Relaxed structures: MgS0.5625Se0.4375/Cd0.125Mg0.875Se on InP(110)

Each layer is strained to the substrate's lattice, and an alloy is one quasirandom cell.

A superlattice of the two layers (Cd4Mg60S18Se46), relaxed in r2SCAN:
128
Lattice="8.3226 0 0 0 11.77 0 0 0 33.0978" pbc="T T T"
S 6.243 4.419 0.98
Mg 4.17 5.798 1.029
Mg 8.315 5.801 1.033
S 2.08 10.283 0.994
Se 6.243 10.282 1.007
S 2.08 4.467 1.084
Mg 0.066 11.713 1.05
Mg 4.096 11.718 1.065
S 0.022 1.514 2.944
Mg 6.241 2.848 2.886
Mg 2.084 8.728 2.911
S 4.139 1.512 2.977
Mg 2.081 2.916 2.996
S 0.02 7.319 2.975
S 4.142 7.321 2.96
Mg 6.24 8.658 2.99
Mg 0.001 0.047 4.918
Se 6.232 4.394 4.943
Mg 0.071 5.826 4.936
Mg 4.092 5.842 4.921
Se 2.094 10.324 4.945
Mg 4.158 0.105 5
S 2.092 4.392 4.977
Se 6.226 10.326 4.956
Se 0.021 1.521 7.016
S 4.138 1.515 7.037
Mg 2.142 2.996 7.014
Se 0.021 7.319 7.024
Se 4.14 7.32 7.019
Mg 6.242 8.801 7.006
Mg 6.178 2.931 7.056
Mg 2.081 8.867 7.055
Mg 4.091 0.025 9.026
S 2.091 4.403 9.042
S 6.232 4.396 9.034
S 2.093 10.318 9.038
Mg 0 5.763 9.073
Mg 4.161 5.779 9.077
Se 6.23 10.325 9.058
Mg 0.07 11.742 9.065
Mg 6.241 2.845 10.945
Mg 2.086 8.734 10.941
S 0.023 1.513 10.983
S 4.139 1.512 10.999
Mg 2.083 2.914 11.008
S 0.023 7.314 11.002
S 4.14 7.322 10.995
Mg 6.239 8.665 11.026
Mg 0 0.028 12.94
Mg 4.16 0.09 13.017
S 2.094 4.401 12.98
Se 6.232 4.407 12.983
Mg 0.069 5.832 12.976
Mg 4.095 5.847 12.958
Se 2.095 10.317 12.978
Se 6.228 10.317 13.009
S 4.149 1.507 15.046
Se 0.012 1.561 14.987
Mg 2.158 2.976 14.997
Mg 6.166 2.928 15.077
Se 0.009 7.336 15.06
Se 4.152 7.325 15.054
Mg 2.085 8.84 15.071
Mg 6.238 8.817 15.075
Mg 4.156 0.107 17.086
Se 2.092 4.393 17.138
Cd 0 0.048 17.157
Se 6.232 4.396 17.185
Mg 0.003 5.878 17.167
Mg 4.16 5.899 17.181
Se 2.153 10.289 17.176
Se 6.167 10.293 17.163
Se 4.163 1.471 19.267
Mg 2.095 2.971 19.271
Mg 6.229 2.978 19.317
Se 4.166 7.36 19.287
Se 8.321 7.367 19.266
Mg 2.089 8.848 19.295
Mg 6.236 8.853 19.28
Se 0 1.52 19.359
Se 2.084 4.482 21.336
Mg 4.166 0.01 21.385
Se 6.239 4.437 21.425
Mg 4.173 5.933 21.411
Mg 8.311 5.936 21.401
Se 2.085 10.291 21.418
Se 6.241 10.282 21.405
Mg 8.321 11.765 21.409
Se 4.222 1.424 23.527
Se 8.269 1.474 23.49
Cd 2.099 2.994 23.525
Mg 6.231 2.998 23.544
Se 4.16 7.347 23.543
Se 0 7.357 23.539
Mg 2.085 8.841 23.537
Mg 6.237 8.838 23.526
Mg 4.162 0.029 25.675
Cd 8.314 0.018 25.692
Se 6.241 4.418 25.679
Se 2.081 4.463 25.726
Mg 4.172 5.925 25.679
Mg 8.311 5.924 25.671
Se 2.136 10.249 25.678
Se 6.179 10.239 25.666
Se 4.164 1.471 27.797
Mg 2.092 2.969 27.806
Mg 6.229 2.985 27.811
Se 4.164 7.355 27.806
Se 8.319 7.367 27.794
Mg 2.085 8.842 27.818
Mg 6.236 8.842 27.8
Se 8.319 1.519 27.871
Mg 4.165 0.019 29.918
Mg 8.319 0.011 29.939
Se 6.239 4.424 29.938
Se 2.082 4.467 29.879
Mg 4.169 5.928 29.928
Mg 8.313 5.928 29.916
Se 2.082 10.297 29.939
Se 6.24 10.288 29.908
Mg 6.242 8.818 32.013
Se 4.213 1.433 32.063
Se 8.271 1.435 32.067
Cd 2.079 2.997 32.079
Mg 6.243 2.999 32.073
Se 0.013 7.336 32.057
Se 4.148 7.34 32.062
Mg 2.08 8.865 32.075
